Relaxed structures: P6/mmm ZrB2(0001) on P6/mmm NbAu2(10-10)

3 cells of ZrB2(0001) on 2 of NbAu2(10-10), with [01-10] along [1-213]; the film is strained by −0.3% and −2.0% in the plane and +0.9% along its normal. The learned potential PET-MAD placed the film on the substrate, for up to three pairs of terminations. DFT then relaxed up to 6 Å on each side of the interface, with the rest of the substrate held and the rest of the film rigid, and the same atoms of each slab alone.

The interface (12 Au, 24 B, 6 Nb and 12 Zr atoms), relaxed in r2SCAN+rVV10:
54
Lattice="2.7335 4.6504 0 -2.7335 4.6504 0 0 0 38.4" pbc="T T F"
Au -1.356 4.651 6.783
Au 1.377 4.651 6.783
Au -1.362 2.325 8.146
Au -1.362 6.975 8.146
Nb -2.729 4.655 9.429
Nb 0.005 4.655 9.429
Au 1.366 2.326 10.82
Au 1.366 6.976 10.82
Au -1.367 4.65 12.11
Au 1.367 4.65 12.11
Nb 0.047 6.975 13.251
Nb -0.093 2.325 13.529
Au -1.608 4.468 14.901
Au 1.125 4.833 14.901
Au -0.968 6.976 15.71
Au -0.79 2.325 16.478
Nb -0.121 5.341 17.674
Nb -0.121 8.61 17.674
B -1.012 3.856 19.217
B 0.811 3.855 19.206
B -1.922 5.446 19.206
B 1.721 5.445 19.217
B -1.011 6.976 19.183
B 0.809 6.976 19.189
Zr -0.101 2.325 21.006
Zr -0.099 5.425 20.984
Zr -0.099 8.526 20.984
B -1.014 3.877 22.78
B 0.814 3.877 22.779
B -1.92 5.424 22.779
B 1.72 5.424 22.78
B -1.011 6.976 22.776
B 0.812 6.976 22.776
Zr -0.102 2.325 24.564
Zr -0.102 5.426 24.564
Zr -0.101 8.526 24.564
B -1.015 3.875 26.354
B 0.812 3.876 26.354
B -1.922 5.426 26.354
B 1.719 5.425 26.354
B -1.015 6.975 26.354
B 0.812 6.976 26.354
Zr -0.103 2.324 28.124
Zr -0.103 5.424 28.124
Zr -0.103 8.524 28.124
B -1.015 3.872 29.936
B 0.808 3.873 29.936
B -1.925 5.423 29.936
B 1.718 5.422 29.936
B -1.015 6.972 29.936
B 0.808 6.973 29.936
Zr -0.103 2.325 31.654
Zr -0.103 5.425 31.654
Zr -0.103 8.525 31.654

The strained slab of P6/mmm ZrB2(0001) alone (24 B and 12 Zr atoms), relaxed in r2SCAN+rVV10:
36
Lattice="2.7335 4.6504 0 -2.7335 4.6504 0 0 0 25.6" pbc="T T F"
B 0.446 0.775 6.613
B 1.344 2.328 6.613
B -1.39 3.877 6.613
B 0.445 3.877 6.613
B 1.344 5.428 6.613
B 0.444 6.976 6.613
Zr -0.472 2.327 8.272
Zr 2.261 3.877 8.273
Zr -0.472 5.427 8.273
B 0.44 0.777 10.088
B 1.349 2.327 10.088
B -1.385 3.878 10.088
B 0.44 3.877 10.088
B 1.348 5.427 10.088
B 0.441 6.978 10.088
Zr -0.472 2.328 11.875
Zr 2.261 3.878 11.875
Zr -0.472 5.428 11.875
B 0.441 0.778 13.665
B 1.348 2.327 13.665
B -1.385 3.877 13.665
B 0.441 3.878 13.665
B 1.348 5.427 13.665
B 0.441 6.979 13.665
Zr -0.474 2.326 15.434
Zr 2.26 3.877 15.434
Zr -0.474 5.427 15.434
B 0.438 0.775 17.247
B 1.347 2.325 17.247
B -1.386 3.875 17.247
B 0.438 3.875 17.247
B 1.347 5.425 17.247
B 0.438 6.975 17.247
Zr -0.474 2.327 18.964
Zr 2.259 3.877 18.964
Zr -0.474 5.428 18.964
